Relaxed surfaces of GeTmO (P-3m1)

Miller indices refer to the conventional cell with roughly a = 3.8 Å, c = 16.4 Å. A slab's termination, or an adsorbate's site, needn't be the most stable one. Unless it was free, the lattice is the bulk crystal's, which may come from another functional.

A (10-12) slab (16 Ge, 16 O and 16 Tm atoms), relaxed in r2SCAN with the first 22 atoms held:
48
Lattice="3.7734 0 0 0 17.675 0 0 0 27.0454" pbc="T T F"
Ge 0 13.128 11.292
Tm 0 7.766 11.503
Tm 1.887 10.717 11.505
Ge 1.887 5.324 11.703
O 1.887 17.064 11.686
Ge 0 3.892 12.306
O 0 9.828 12.323
Tm 1.887 1.451 12.507
Tm 0 16.174 12.504
Ge 1.887 13.763 12.717
O 0 0.556 13.323
O 0 7.452 13.722
Ge 1.887 11.92 14.328
Tm 1.887 6.557 14.539
Tm 0 9.509 14.541
Ge 0 4.116 14.74
O 0 15.856 14.722
Ge 1.887 2.684 15.342
O 1.887 8.619 15.359
Tm 0 0.242 15.543
Tm 1.887 14.966 15.541
Ge 0 12.555 15.753
O 0 9.872 7.87
Ge 1.887 14.319 8.04
Tm 1.887 9.026 8.508
Tm 0 11.902 8.602
Ge 0 6.453 8.71
O 0 0.61 8.877
Ge 1.887 4.978 9.05
O 1.887 11.077 9.378
Ge 0 14.926 9.509
Tm 1.887 17.385 9.476
Tm 0 2.585 9.635
O 1.887 1.788 10.394
O 1.887 8.652 10.687
O 1.887 17.031 16.359
O 1.887 6.22 16.652
Tm 0 5.423 17.411
Ge 0 10.757 17.537
Tm 1.887 8.298 17.57
O 1.887 14.606 17.668
Ge 1.887 3.03 17.995
O 0 7.398 18.169
Ge 0 1.555 18.335
Tm 0 13.781 18.444
Tm 1.887 16.657 18.537
Ge 1.887 11.364 19.006
O 0 15.811 19.175

A (10-11) slab (32 Ge, 32 O and 32 Tm atoms), relaxed in r2SCAN:
96
Lattice="7.5468 0 0 1.8867 16.7442 0 0 0 27.2678" pbc="T T F"
Ge 3.048 7.019 7.211
Ge 8.152 6.998 7.288
Ge 1.898 15.311 7.961
Ge 5.667 15.303 7.971
O 5.675 2.655 8.052
O 1.902 2.592 8.175
Tm 5.68 4.742 8.473
O 3.788 10.944 8.559
O 7.542 10.941 8.559
Tm 1.904 4.672 8.68
Tm 3.81 1.868 8.843
Tm 7.539 1.864 8.837
Tm 3.777 13.045 8.956
Tm 7.554 13.044 8.954
Tm 1.892 10.186 9.276
Tm 5.664 10.213 9.316
Ge 3.783 16.188 9.279
Ge 7.558 16.191 9.273
O 3.849 4.054 9.395
O 7.503 4.055 9.39
Ge 3.707 7.653 9.628
Ge 7.617 7.648 9.711
O 1.891 12.371 9.856
O 5.667 12.374 9.872
Ge 5.644 6.528 10.71
Ge 1.919 6.526 10.885
O 3.789 1.915 11.082
O 7.553 1.911 11.077
Ge 7.556 14.754 11.349
Ge 3.779 14.75 11.352
O 1.89 10.185 11.52
O 5.664 10.181 11.529
Tm 3.796 4.099 11.585
Tm 7.548 4.091 11.573
Tm 1.897 1.194 11.998
Tm 5.671 1.188 12.008
Tm 1.89 12.362 12.029
Tm 5.666 12.367 12.043
O 1.897 3.353 12.509
O 5.672 3.353 12.511
Tm 3.771 9.445 12.454
Tm 7.556 9.441 12.462
Ge 1.895 15.605 12.636
Ge 5.667 15.6 12.631
O 3.777 11.625 12.949
O 7.552 11.624 12.951
Ge 5.642 7.104 13.099
Ge 1.917 7.094 13.221
Ge 7.53 5.805 13.98
Ge 3.806 5.795 14.102
O 1.895 1.275 14.249
O 5.67 1.275 14.252
Ge 1.892 14.039 14.565
Ge 5.667 14.043 14.569
Tm 1.891 3.458 14.739
Tm 5.677 3.455 14.747
O 3.775 9.547 14.69
O 7.55 9.546 14.692
Tm 3.781 0.532 15.158
Tm 7.557 0.538 15.172
Tm 3.776 11.712 15.193
Tm 7.55 11.705 15.202
Tm 1.899 8.809 15.627
Tm 5.652 8.8 15.616
O 3.783 2.718 15.672
O 7.557 2.715 15.681
Ge 7.555 14.894 15.849
Ge 3.778 14.889 15.852
O 1.894 10.989 16.124
O 5.659 10.984 16.118
Ge 7.528 6.374 16.316
Ge 3.803 6.372 16.49
O 3.781 0.525 17.328
O 7.556 0.529 17.344
Ge 1.831 5.251 17.49
Ge 5.74 5.247 17.573
O 1.944 8.845 17.81
O 5.599 8.845 17.805
Tm 3.783 2.687 17.885
Tm 7.556 2.714 17.925
Ge 3.777 13.453 17.928
Ge 7.551 13.455 17.922
Tm 3.78 16.6 18.246
Tm 7.557 16.598 18.245
Tm 1.908 11.036 18.364
Tm 5.638 11.031 18.357
Tm 7.544 8.227 18.521
O 1.905 1.959 18.642
O 5.66 1.955 18.641
Tm 3.767 8.157 18.728
O 7.546 10.307 19.026
O 3.773 10.244 19.149
Ge 1.889 14.332 19.239
Ge 5.667 14.341 19.229
Ge 1.296 5.901 19.912
Ge 6.4 5.88 19.989

A (10-13) slab (32 Ge, 32 O and 32 Tm atoms), relaxed in r2SCAN with the first 44 atoms held:
96
Lattice="7.5468 0 0 1.8867 19.1259 0 0 0 26.004" pbc="T T F"
O 1.887 10.423 10.941
O 5.66 10.423 10.941
Ge 3.773 16.814 10.95
Ge 7.547 16.814 10.95
Tm 3.773 0.102 11.123
Tm 7.547 0.102 11.123
Ge 1.887 6.967 11.415
Ge 5.66 6.967 11.415
Tm 1.887 3.016 11.593
Tm 5.66 3.016 11.593
Tm 3.773 9.41 11.605
Tm 7.547 9.41 11.605
Ge 3.773 5.458 11.783
Ge 7.547 5.458 11.783
Tm 1.887 12.324 12.075
Tm 5.66 12.324 12.075
Ge 3.773 14.738 12.248
Ge 7.547 14.738 12.248
O 3.773 2.003 12.257
O 7.547 2.003 12.257
O 3.773 11.315 12.742
O 7.547 11.315 12.742
O 1.887 18.561 13.262
O 5.66 18.561 13.262
O 3.773 8.748 13.747
O 7.547 8.748 13.747
Ge 1.887 15.139 13.756
Ge 5.66 15.139 13.756
Tm 3.773 17.553 13.929
Tm 7.547 17.553 13.929
Ge 3.773 5.292 14.221
Ge 7.547 5.292 14.221
Tm 3.773 1.341 14.399
Tm 7.547 1.341 14.399
Tm 1.887 7.735 14.411
Tm 5.66 7.735 14.411
Ge 1.887 3.783 14.589
Ge 5.66 3.783 14.589
Tm 3.773 10.649 14.881
Tm 7.547 10.649 14.881
O 1.887 0.328 15.063
O 5.66 0.328 15.063
Ge 1.887 13.063 15.054
Ge 5.66 13.063 15.054
O 3.797 2.879 7.881
O 7.521 2.876 7.883
Ge 2.563 18.448 8.024
Ge 5.009 18.454 8.031
Tm 5.658 1.899 8.331
Tm 1.887 1.946 8.357
O 3.773 12.097 8.369
O 7.547 12.099 8.353
Ge 3.774 8.625 8.588
Ge 7.545 8.628 8.587
Ge 1.885 7.126 8.757
Ge 5.66 7.123 8.758
Tm 1.887 11.135 8.847
Tm 5.659 11.136 8.848
Tm 3.781 4.707 8.977
Tm 7.537 4.704 8.977
Ge 1.92 16.433 9.298
Ge 5.629 16.427 9.304
Tm 3.773 13.96 9.429
Tm 7.547 13.955 9.403
O 5.658 3.718 9.576
O 1.886 3.777 9.576
O 1.879 13.034 10.041
O 5.667 13.035 10.042
O 5.661 1.093 10.387
O 1.886 1.189 10.493
O 5.661 9.562 15.511
O 1.886 9.658 15.617
O 3.766 16.841 15.963
O 7.554 16.842 15.963
O 1.888 7.032 16.428
O 5.661 6.974 16.428
Tm 1.886 15.921 16.601
Tm 5.661 15.916 16.575
Ge 3.805 13.45 16.7
Ge 7.513 13.444 16.706
Tm 3.766 6.044 17.027
Tm 7.556 6.046 17.027
Ge 1.886 3.628 17.246
Ge 5.662 3.624 17.247
Tm 3.774 18.741 17.156
Tm 7.546 18.741 17.157
Ge 3.773 2.125 17.416
Ge 7.549 2.123 17.417
Tm 5.66 8.804 17.647
O 5.661 17.78 17.635
Tm 1.889 8.852 17.673
O 1.887 17.777 17.651
Ge 4.424 11.422 17.974
Ge 6.871 11.428 17.98
O 3.75 7.872 18.123
O 7.572 7.875 18.121

A (0001) slab (4 Ge, 4 O and 4 Tm atoms), relaxed in r2SCAN with the first 4 atoms held:
12
Lattice="3.7734 0 0 -1.8867 3.2679 0 0 0 29.5277" pbc="T T F"
Ge 0 2.179 12.555
Ge 1.887 1.089 13.671
Tm 0 2.179 15.833
O 0 0 16.357
Tm 0 0 7.722
O 1.887 1.089 8.135
O 0 0 9.88
Tm 1.887 1.089 10.435
O 0 2.179 18.02
Tm 0 0 18.611
Ge 1.887 1.089 20.747
Ge 0 2.179 21.775
